Relaxed structures: I41/amd ThSiO4(100) on R-3m Sb2Te2Se(0001)

2 cells of ThSiO4(100) on 6 of Sb2Te2Se(0001), with [010] along [10-10]; the film is strained by +2.1% and −0.5% in the plane and +0.0% along its normal. The learned potential PET-MAD placed the film on the substrate, for up to three pairs of terminations. DFT then relaxed up to 6 Å on each side of the interface, with the rest of the substrate held and the rest of the film rigid, and the same atoms of each slab alone.

The interface (96 O, 36 Sb, 18 Se, 24 Si, 36 Te and 24 Th atoms), relaxed in r2SCAN+rVV10:
234
Lattice="0 7.273 0 -12.5972 0 0 0 0 64" pbc="T T F"
Te -10.493 3.635 7.088
Te -6.294 3.635 7.088
Te -2.095 3.635 7.088
Te -12.592 7.272 7.088
Te -8.393 7.272 7.088
Te -4.194 7.272 7.088
Sb -10.494 1.214 8.811
Sb -6.295 1.214 8.811
Sb -2.096 1.214 8.811
Sb -12.594 4.85 8.811
Sb -8.395 4.85 8.811
Sb -4.195 4.85 8.811
Se -12.591 2.427 10.608
Se -8.392 2.427 10.608
Se -4.193 2.427 10.608
Se -10.492 6.063 10.608
Se -6.293 6.063 10.608
Se -2.094 6.063 10.608
Sb -8.398 0 12.401
Sb -4.199 0 12.401
Sb 0 0 12.401
Sb -10.498 3.636 12.401
Sb -6.299 3.636 12.401
Sb -2.099 3.636 12.401
Te -10.498 1.212 14.136
Te -6.299 1.212 14.136
Te -2.099 1.212 14.136
Te -8.398 4.849 14.136
Te -4.199 4.849 14.136
Te 0 4.849 14.136
Te -8.398 2.424 17.245
Te -4.199 2.424 17.245
Te 0 2.424 17.245
Te -10.498 6.061 17.245
Te -6.299 6.061 17.245
Te -2.099 6.061 17.245
Sb -8.398 0 18.979
Sb -4.199 0 18.979
Sb 0 0 18.979
Sb -10.498 3.636 18.979
Sb -6.299 3.636 18.979
Sb -2.099 3.636 18.979
Se -10.498 1.212 20.76
Se -6.299 1.212 20.76
Se -2.099 1.212 20.76
Se -8.398 4.849 20.76
Se -4.199 4.849 20.76
Se 0 4.849 20.76
Sb -8.398 2.424 22.542
Sb -4.199 2.424 22.542
Sb 0 2.424 22.542
Sb -10.498 6.061 22.542
Sb -6.299 6.061 22.542
Sb -2.099 6.061 22.542
Te -8.398 0 24.276
Te -4.199 0 24.276
Te 0 0 24.276
Te -10.498 3.636 24.276
Te -6.299 3.636 24.276
Te -2.099 3.636 24.276
Te -10.498 1.212 27.385
Te -6.299 1.212 27.385
Te -2.099 1.212 27.385
Te -8.398 4.849 27.385
Te -4.199 4.849 27.385
Te 0 4.849 27.385
Sb -8.398 2.424 29.12
Sb -4.199 2.424 29.12
Sb 0 2.424 29.12
Sb -10.498 6.061 29.12
Sb -6.299 6.061 29.12
Sb -2.099 6.061 29.12
Se -0.014 0.009 30.856
Se -10.524 3.623 30.924
Se -6.31 3.643 30.872
Se -2.066 3.631 30.939
Se -8.355 7.269 30.919
Se -4.225 7.254 30.964
Sb -10.516 1.234 32.693
Sb -6.295 1.153 32.73
Sb -2.087 1.227 32.714
Sb -8.38 4.847 32.7
Sb -0.011 4.801 32.727
Sb -4.213 4.879 32.69
Te -12.58 2.423 34.411
Te -8.454 2.408 34.438
Te -6.299 6.039 34.407
Te -2.141 6.043 34.438
Te -4.158 2.392 34.472
Te -10.461 6.052 34.462
O -12.534 0.515 36.822
O -6.236 0.657 36.832
O -6.847 4.17 36.823
O -0.551 4.272 36.831
O -2.118 1.847 37.902
O -10.96 2.954 37.893
O -4.662 5.488 37.89
O -8.417 6.595 37.904
Th -10.583 0.559 37.996
Si -7.365 0.59 37.982
Th -4.284 0.61 37.997
Si -1.065 0.58 37.975
O -8.437 1.838 38.013
O -4.651 2.973 38.017
Si -12.017 4.216 37.98
Th -8.799 4.205 37.995
Si -5.719 4.225 37.975
Th -2.5 4.237 37.998
O -10.949 5.468 38.018
O -2.137 6.605 38.008
O -6.347 0.551 39.295
O -0.046 0.617 39.288
O -0.436 4.179 39.294
O -6.737 4.261 39.289
O -9.971 0.569 40.273
O -3.672 0.599 40.274
O -9.409 4.207 40.273
O -3.111 4.235 40.274
Si -8.905 0.579 41.531
Si -2.606 0.587 41.531
O -7.873 1.854 41.534
O -1.574 1.861 41.544
O -11.506 2.942 41.545
O -5.21 2.951 41.534
Si -10.475 4.218 41.531
Si -4.177 4.226 41.532
O -11.51 5.491 41.533
O -5.21 5.499 41.543
O -7.871 6.579 41.543
O -1.571 6.587 41.532
Th -12.069 0.585 41.556
Th -5.77 0.583 41.557
Th -7.312 4.221 41.556
Th -1.013 4.219 41.558
O -9.938 0.579 42.805
O -3.64 0.579 42.805
O -9.442 4.225 42.805
O -3.143 4.225 42.805
O -12.588 0.587 43.846
O -6.289 0.587 43.846
O -6.79 4.218 43.846
O -0.492 4.218 43.846
Th -10.478 0.582 45.105
Si -7.341 0.587 45.105
Th -4.179 0.582 45.105
Si -1.042 0.587 45.105
O -8.371 1.861 45.103
O -2.073 1.861 45.103
O -11.006 2.944 45.106
O -4.707 2.944 45.106
Si -12.038 4.218 45.106
Th -8.901 4.223 45.106
Si -5.739 4.218 45.106
Th -2.603 4.223 45.106
O -11.011 5.496 45.107
O -4.713 5.496 45.107
O -8.37 6.583 45.105
O -2.072 6.583 45.105
O -12.591 0.589 46.367
O -6.293 0.589 46.367
O -6.789 4.215 46.366
O -0.491 4.215 46.366
O -9.939 0.581 47.407
O -3.641 0.581 47.407
O -9.438 4.223 47.407
O -3.14 4.223 47.407
Th -12.051 0.587 48.667
Si -8.889 0.581 48.668
Th -5.752 0.587 48.667
Si -2.59 0.581 48.668
O -7.862 1.86 48.669
O -1.563 1.86 48.669
O -11.52 2.947 48.666
O -5.221 2.947 48.666
Si -10.49 4.223 48.666
Th -7.328 4.218 48.667
Si -4.192 4.223 48.666
Th -1.03 4.218 48.667
O -11.521 5.498 48.665
O -5.222 5.498 48.665
O -7.857 6.581 48.667
O -1.558 6.581 48.667
O -9.938 0.579 49.928
O -3.64 0.579 49.928
O -9.442 4.225 49.928
O -3.143 4.225 49.928
O -12.588 0.587 50.969
O -6.289 0.587 50.969
O -6.79 4.218 50.969
O -0.492 4.218 50.969
Th -10.458 0.578 52.214
Si -7.332 0.582 52.231
Th -4.16 0.578 52.214
Si -1.033 0.582 52.231
O -8.361 1.855 52.217
O -2.062 1.855 52.217
O -11.018 2.941 52.218
O -4.719 2.941 52.218
Si -12.047 4.215 52.232
Th -8.921 4.218 52.215
Si -5.749 4.215 52.232
Th -2.623 4.218 52.215
O -11.019 5.49 52.219
O -4.721 5.49 52.219
O -8.358 6.579 52.218
O -2.06 6.579 52.218
O -12.562 0.585 53.486
O -6.263 0.585 53.486
O -6.818 4.215 53.486
O -0.519 4.215 53.486
O -9.872 0.581 54.464
O -3.574 0.581 54.464
O -9.505 4.218 54.467
O -3.206 4.218 54.467
Th -11.941 0.578 55.737
Th -5.643 0.578 55.737
Th -7.442 4.213 55.737
Th -1.144 4.213 55.737
Si -8.878 0.579 55.817
Si -2.579 0.579 55.817
O -7.805 1.835 55.839
O -1.507 1.835 55.839
O -11.577 2.959 55.837
O -5.278 2.959 55.837
Si -10.503 4.215 55.818
Si -4.205 4.215 55.818
O -11.577 5.47 55.833
O -5.278 5.47 55.833
O -7.804 6.597 55.838
O -1.506 6.597 55.838
O -10.047 0.579 56.924
O -3.748 0.579 56.924
O -9.339 4.218 56.929
O -3.04 4.218 56.929

The strained slab of I41/amd ThSiO4(100) alone (96 O, 24 Si and 24 Th atoms), relaxed in r2SCAN+rVV10:
144
Lattice="0 7.273 0 -12.5972 0 0 0 0 33.6" pbc="T T F"
O -12.5 0.583 6.736
O -6.201 0.583 6.736
O -6.879 4.218 6.736
O -0.58 4.218 6.736
O -8.431 1.837 7.825
O -2.132 1.837 7.826
O -10.947 2.964 7.826
O -4.648 2.964 7.825
O -10.947 5.474 7.826
O -4.649 5.474 7.826
O -8.431 6.601 7.825
O -2.133 6.601 7.825
Th -10.596 0.582 7.929
Si -7.36 0.582 7.856
Th -4.298 0.582 7.929
Si -1.062 0.582 7.856
Si -12.018 4.219 7.856
Th -8.782 4.218 7.929
Si -5.72 4.219 7.856
Th -2.483 4.218 7.93
O -6.37 0.583 9.203
O -0.071 0.583 9.203
O -6.709 4.218 9.203
O -0.41 4.218 9.203
O -9.97 0.584 10.192
O -3.672 0.584 10.192
O -9.408 4.22 10.193
O -3.109 4.22 10.193
Si -8.903 0.583 11.449
Si -2.604 0.583 11.449
Si -10.475 4.222 11.449
Si -4.176 4.222 11.449
Th -12.072 0.584 11.471
Th -5.774 0.585 11.471
O -7.872 1.859 11.456
O -1.573 1.859 11.456
O -11.505 2.946 11.457
O -5.207 2.946 11.457
Th -7.305 4.221 11.471
Th -1.006 4.22 11.471
O -11.508 5.496 11.454
O -5.209 5.496 11.454
O -7.87 6.582 11.455
O -1.571 6.582 11.455
O -9.937 0.581 12.718
O -3.638 0.581 12.718
O -9.441 4.227 12.719
O -3.142 4.227 12.719
O -12.586 0.589 13.759
O -6.288 0.589 13.759
O -6.789 4.22 13.759
O -0.49 4.22 13.759
Th -10.476 0.584 15.019
Si -7.34 0.589 15.018
Th -4.178 0.584 15.019
Si -1.041 0.589 15.018
O -8.37 1.863 15.017
O -2.071 1.863 15.017
O -11.004 2.946 15.019
O -4.706 2.946 15.019
Si -12.036 4.22 15.02
Th -8.9 4.226 15.019
Si -5.738 4.22 15.02
Th -2.601 4.226 15.019
O -11.01 5.498 15.021
O -4.711 5.498 15.021
O -8.369 6.585 15.018
O -2.07 6.585 15.018
O -12.59 0.591 16.28
O -6.291 0.591 16.28
O -6.788 4.218 16.28
O -0.489 4.218 16.28
O -9.938 0.584 17.321
O -3.639 0.584 17.321
O -9.437 4.225 17.321
O -3.138 4.225 17.321
Th -12.049 0.589 18.581
Si -8.887 0.584 18.581
Th -5.75 0.589 18.581
Si -2.588 0.584 18.581
O -7.861 1.862 18.582
O -1.562 1.862 18.582
O -11.518 2.949 18.58
O -5.22 2.949 18.58
Si -10.489 4.225 18.58
Th -7.327 4.22 18.58
Si -4.19 4.225 18.58
Th -1.028 4.22 18.58
O -11.519 5.5 18.579
O -5.221 5.5 18.579
O -7.855 6.583 18.581
O -1.556 6.583 18.581
O -9.937 0.581 19.841
O -3.638 0.581 19.841
O -9.441 4.227 19.842
O -3.142 4.227 19.842
O -12.586 0.589 20.882
O -6.288 0.589 20.882
O -6.789 4.22 20.882
O -0.49 4.22 20.882
Th -10.457 0.581 22.128
Si -7.331 0.584 22.144
Th -4.158 0.581 22.128
Si -1.032 0.584 22.144
O -8.36 1.857 22.13
O -2.061 1.857 22.13
O -11.016 2.944 22.132
O -4.718 2.944 22.132
Si -12.046 4.217 22.146
Th -8.92 4.22 22.129
Si -5.747 4.217 22.146
Th -2.622 4.22 22.129
O -11.018 5.492 22.132
O -4.719 5.492 22.132
O -8.357 6.582 22.131
O -2.058 6.582 22.131
O -12.56 0.587 23.399
O -6.262 0.587 23.399
O -6.816 4.217 23.399
O -0.518 4.217 23.399
O -9.871 0.584 24.378
O -3.572 0.584 24.378
O -9.503 4.221 24.381
O -3.205 4.221 24.381
Th -11.94 0.581 25.651
Si -8.877 0.581 25.73
Th -5.641 0.581 25.651
Si -2.578 0.581 25.73
Si -10.502 4.218 25.731
Th -7.441 4.215 25.651
Si -4.203 4.218 25.731
Th -1.142 4.215 25.651
O -11.575 5.472 25.746
O -5.277 5.472 25.746
O -7.804 1.837 25.752
O -1.505 1.837 25.752
O -11.575 2.962 25.75
O -5.277 2.962 25.75
O -7.803 6.599 25.751
O -1.504 6.599 25.751
O -10.045 0.581 26.838
O -3.747 0.581 26.838
O -9.337 4.221 26.843
O -3.039 4.221 26.843
